Relaxed crystal structures

Zr3Cu4Ge4 (Immm), relaxed in PBE:
{"group": "Immm", "cell": {"a": 13.36, "b": 6.583, "c": 4.013}, "sites": [["Zr", "2d", 0.5, 0, 0.5], ["Zr", "4e", 0.1233, 0, 0], ["Cu", "8n", 0.329, 0.1922, 0], ["Ge", "4f", 0.2167, 0.5, 0], ["Ge", "4h", 0, 0.1996, 0.5]]}
